Relaxed structures: I41/amd HfSiO4(100) on F-43m GaSb(110)

2 cells of HfSiO4(100) on 3 of GaSb(110), with [001] along [001]; the film is strained by +2.5% and −1.2% in the plane and −0.5% along its normal. The learned potential PET-MAD placed the film on the substrate, for up to three pairs of terminations. DFT then relaxed up to 6 Å on each side of the interface, with the rest of the substrate held and the rest of the film rigid, and the same atoms of each slab alone.

The interface (33 Ga, 24 Hf, 96 O, 33 Sb and 24 Si atoms), relaxed in r2SCAN+rVV10:
210
Lattice="0 6.1097 0 -12.9606 0 0 0 0 56" pbc="T T F"
Sb -10.806 1.736 6.868
Sb -6.486 1.736 6.868
Sb -2.165 1.736 6.868
Ga -8.648 0.458 7.647
Ga -4.328 0.458 7.647
Ga -0.007 0.458 7.647
Ga -10.796 3.026 9.205
Ga -6.476 3.026 9.205
Ga -2.155 3.026 9.205
Sb -12.958 4.568 9.333
Sb -8.637 4.568 9.333
Sb -4.317 4.568 9.333
Sb -10.797 1.552 11.44
Sb -6.477 1.552 11.44
Sb -2.157 1.552 11.44
Ga -12.958 0.015 11.476
Ga -8.637 0.015 11.476
Ga -4.317 0.015 11.476
Ga -10.8 3.055 13.622
Ga -6.48 3.055 13.622
Ga -2.16 3.055 13.622
Sb -8.64 4.582 13.622
Sb -4.32 4.582 13.622
Sb 0 4.582 13.622
Ga -8.64 0 15.782
Ga -4.32 0 15.782
Ga 0 0 15.782
Sb -10.8 1.527 15.782
Sb -6.48 1.527 15.782
Sb -2.16 1.527 15.782
Ga -10.8 3.055 17.942
Ga -6.48 3.055 17.942
Ga -2.16 3.055 17.942
Sb -8.64 4.582 17.942
Sb -4.32 4.582 17.942
Sb 0 4.582 17.942
Ga -8.64 0 20.102
Ga -4.32 0 20.102
Ga 0 0 20.102
Sb -10.8 1.527 20.102
Sb -6.48 1.527 20.102
Sb -2.16 1.527 20.102
Ga -10.8 3.055 22.262
Ga -6.48 3.055 22.262
Ga -2.16 3.055 22.262
Sb -8.64 4.582 22.262
Sb -4.32 4.582 22.262
Sb 0 4.582 22.262
Ga -8.642 0.03 24.397
Sb -10.817 1.514 24.4
Sb -6.466 1.514 24.4
Sb -2.161 1.526 24.421
Ga -4.308 6.092 24.444
Ga -0.014 6.092 24.444
Ga -10.791 3.063 26.523
Ga -6.494 3.063 26.523
Sb -8.643 4.571 26.512
Ga -2.162 3.002 26.61
Sb -4.317 4.537 26.605
Sb -0.007 4.538 26.605
Ga -12.85 0.124 28.618
Ga -4.437 0.123 28.617
Ga -8.644 6.097 28.636
Sb -10.725 1.684 28.734
Sb -6.561 1.683 28.733
Sb -2.163 1.581 28.803
O -8.647 5.042 30.347
O -12.046 5.575 30.407
O -5.246 5.575 30.406
O -2.166 4.773 30.517
Hf -2.167 2.942 31.612
O -4.252 3.267 31.569
O -0.082 3.268 31.57
O -10.65 3.415 31.639
O -6.644 3.417 31.639
Si -11.91 4.454 31.574
Si -5.383 4.454 31.573
Si -2.167 5.92 31.648
O -3.365 0.939 31.705
O -0.967 0.937 31.707
Hf -11.903 1.368 31.669
Hf -5.391 1.368 31.668
Hf -8.647 2.937 31.727
Si -8.647 5.991 31.661
O -9.84 0.991 31.758
O -7.454 0.99 31.758
O -8.649 4.856 32.832
O -11.889 5.515 32.831
O -5.4 5.515 32.83
O -2.17 4.874 32.913
O -11.87 1.812 33.696
O -5.428 1.813 33.695
O -8.645 2.512 33.716
O -2.164 2.493 33.694
O -9.85 0.301 34.896
O -7.446 0.29 34.891
O -3.377 0.306 34.913
O -0.96 0.293 34.91
Si -8.643 1.39 34.911
Si -2.163 1.392 34.894
Si -11.883 2.905 34.907
Si -5.418 2.905 34.907
O -10.674 3.997 34.909
O -6.616 4.009 34.905
O -4.213 3.997 34.904
O -0.117 4.008 34.9
Hf -2.166 4.428 34.908
Hf -8.647 4.46 34.914
Hf -11.898 5.951 34.892
Hf -5.396 5.951 34.892
O -11.911 1.822 36.117
O -5.431 1.822 36.117
O -8.623 2.474 36.117
O -2.142 2.474 36.117
O -8.669 4.876 36.954
O -2.188 4.876 36.954
O -11.868 5.53 36.955
O -5.387 5.53 36.955
O -7.433 0.942 38.17
O -0.953 0.942 38.17
O -9.835 0.955 38.166
O -3.355 0.955 38.166
Hf -11.881 1.387 38.168
Hf -5.401 1.387 38.168
Hf -8.652 2.907 38.168
Hf -2.172 2.907 38.168
O -10.698 3.343 38.164
O -4.218 3.343 38.164
O -6.62 3.353 38.17
O -0.14 3.353 38.17
Si -11.89 4.445 38.167
Si -5.41 4.445 38.167
Si -8.643 5.961 38.167
Si -2.163 5.961 38.167
O -8.671 4.877 39.38
O -2.19 4.877 39.38
O -11.863 5.529 39.38
O -5.382 5.529 39.38
O -11.909 1.821 40.217
O -5.428 1.821 40.217
O -8.627 2.476 40.217
O -2.147 2.476 40.217
O -9.86 0.299 41.433
O -7.458 0.288 41.427
O -3.38 0.299 41.433
O -0.978 0.288 41.427
Si -8.65 1.39 41.429
Si -2.17 1.39 41.429
Si -11.884 2.906 41.429
Si -5.403 2.906 41.429
O -10.673 3.996 41.432
O -6.595 4.01 41.428
O -4.193 3.996 41.432
O -0.115 4.01 41.428
Hf -8.641 4.441 41.43
Hf -2.161 4.441 41.43
Hf -11.892 5.962 41.43
Hf -5.412 5.962 41.43
O -11.911 1.822 42.642
O -5.431 1.822 42.642
O -8.623 2.474 42.642
O -2.142 2.474 42.642
O -8.669 4.876 43.479
O -2.188 4.876 43.479
O -11.868 5.53 43.48
O -5.387 5.53 43.48
O -9.849 0.943 44.693
O -7.443 0.932 44.692
O -3.369 0.943 44.693
O -0.963 0.932 44.692
Hf -11.888 1.41 44.701
Hf -5.407 1.41 44.701
Hf -8.647 2.885 44.7
Hf -2.167 2.885 44.7
O -10.686 3.352 44.692
O -6.612 3.364 44.693
O -4.206 3.352 44.692
O -0.132 3.364 44.693
Si -11.884 4.453 44.693
Si -5.403 4.453 44.693
Si -8.652 5.952 44.694
Si -2.171 5.952 44.694
O -8.651 4.842 45.899
O -2.171 4.842 45.899
O -11.887 5.564 45.898
O -5.407 5.564 45.898
O -11.889 1.878 46.733
O -5.409 1.878 46.733
O -8.647 2.417 46.733
O -2.167 2.417 46.733
Hf -8.646 4.342 47.904
Hf -2.166 4.342 47.904
Hf -11.888 6.058 47.904
Hf -5.407 6.058 47.904
O -7.473 0.249 48.083
O -0.993 0.249 48.083
O -9.823 0.25 48.086
O -3.342 0.25 48.086
Si -8.647 1.414 48.078
Si -2.167 1.414 48.078
Si -11.888 2.879 48.079
Si -5.407 2.879 48.079
O -10.712 4.045 48.086
O -6.58 4.048 48.088
O -4.232 4.045 48.086
O -0.1 4.048 48.088
O -11.887 1.664 49.122
O -5.407 1.664 49.122
O -8.646 2.63 49.122
O -2.166 2.63 49.122

The strained slab of I41/amd HfSiO4(100) alone (24 Hf, 96 O and 24 Si atoms), relaxed in r2SCAN+rVV10:
144
Lattice="0 6.1097 0 -12.9606 0 0 0 0 32" pbc="T T F"
O -8.649 4.709 6.684
O -2.169 4.709 6.684
O -11.89 5.694 6.684
O -5.41 5.694 6.684
O -9.822 0.992 7.717
O -7.476 0.991 7.72
O -3.342 0.992 7.717
O -0.996 0.991 7.72
O -10.717 3.302 7.718
O -6.583 3.303 7.72
O -4.237 3.302 7.718
O -0.102 3.303 7.72
Si -11.889 4.471 7.725
Si -5.409 4.471 7.725
Si -8.65 5.933 7.724
Si -2.17 5.933 7.724
Hf -11.89 1.299 7.893
Hf -5.409 1.299 7.893
Hf -8.65 2.995 7.892
Hf -2.17 2.995 7.892
O -8.653 4.935 9.069
O -2.172 4.935 9.069
O -11.887 5.469 9.069
O -5.407 5.469 9.069
O -11.892 1.785 9.9
O -5.412 1.785 9.9
O -8.648 2.509 9.899
O -2.167 2.509 9.899
O -9.857 0.31 11.107
O -7.445 0.298 11.102
O -3.377 0.31 11.107
O -0.965 0.298 11.102
Si -8.646 1.398 11.105
Si -2.165 1.398 11.105
Si -11.894 2.897 11.105
Si -5.413 2.897 11.105
O -10.683 3.985 11.107
O -6.614 3.996 11.102
O -4.202 3.985 11.107
O -0.134 3.996 11.102
Hf -8.65 4.464 11.103
Hf -2.169 4.464 11.103
Hf -11.89 5.94 11.103
Hf -5.41 5.94 11.103
O -11.914 1.821 12.319
O -5.433 1.821 12.319
O -8.625 2.473 12.319
O -2.145 2.473 12.319
O -8.671 4.875 13.156
O -2.191 4.875 13.156
O -11.87 5.53 13.157
O -5.39 5.53 13.157
O -7.436 0.941 14.371
O -0.955 0.941 14.371
O -9.838 0.954 14.368
O -3.357 0.954 14.368
Hf -11.884 1.386 14.369
Hf -5.404 1.386 14.369
Hf -8.655 2.906 14.37
Hf -2.175 2.906 14.37
O -10.701 3.342 14.366
O -4.221 3.342 14.366
O -6.623 3.353 14.372
O -0.143 3.353 14.372
Si -11.893 4.444 14.369
Si -5.413 4.444 14.369
Si -8.646 5.96 14.368
Si -2.166 5.96 14.368
O -8.673 4.876 15.582
O -2.193 4.876 15.582
O -11.865 5.528 15.581
O -5.385 5.528 15.581
O -11.912 1.82 16.419
O -5.431 1.82 16.419
O -8.63 2.475 16.419
O -2.15 2.475 16.419
O -9.863 0.298 17.634
O -7.461 0.287 17.629
O -3.383 0.298 17.634
O -0.981 0.287 17.629
Si -8.653 1.389 17.631
Si -2.172 1.389 17.631
Si -11.886 2.905 17.631
Si -5.406 2.905 17.631
O -10.676 3.996 17.634
O -6.598 4.009 17.63
O -4.196 3.996 17.634
O -0.117 4.009 17.63
Hf -8.644 4.441 17.632
Hf -2.163 4.441 17.632
Hf -11.895 5.961 17.632
Hf -5.415 5.961 17.632
O -11.914 1.821 18.844
O -5.433 1.821 18.844
O -8.625 2.473 18.844
O -2.145 2.473 18.844
O -8.671 4.875 19.681
O -2.191 4.875 19.681
O -11.87 5.53 19.682
O -5.39 5.53 19.682
O -9.852 0.942 20.895
O -7.446 0.931 20.893
O -3.372 0.942 20.895
O -0.966 0.931 20.893
Hf -11.89 1.409 20.902
Hf -5.41 1.409 20.902
Hf -8.65 2.884 20.902
Hf -2.17 2.884 20.902
O -10.689 3.352 20.893
O -6.615 3.363 20.895
O -4.209 3.352 20.893
O -0.135 3.363 20.895
Si -11.886 4.452 20.895
Si -5.406 4.452 20.895
Si -8.654 5.951 20.896
Si -2.174 5.951 20.896
O -8.654 4.841 22.101
O -2.173 4.841 22.101
O -11.89 5.563 22.1
O -5.409 5.563 22.1
O -11.892 1.877 22.935
O -5.411 1.877 22.935
O -8.65 2.417 22.935
O -2.17 2.417 22.935
Hf -8.649 4.341 24.105
Hf -2.169 4.341 24.105
Hf -11.89 6.057 24.106
Hf -5.41 6.057 24.106
O -9.825 0.249 24.288
O -7.476 0.248 24.285
O -3.345 0.249 24.288
O -0.996 0.248 24.285
Si -8.65 1.413 24.28
Si -2.169 1.413 24.28
Si -11.89 2.878 24.28
Si -5.41 2.878 24.28
O -10.715 4.044 24.288
O -6.583 4.047 24.29
O -4.234 4.044 24.288
O -0.102 4.047 24.29
O -11.89 1.663 25.324
O -5.41 1.663 25.324
O -8.649 2.629 25.324
O -2.169 2.629 25.324
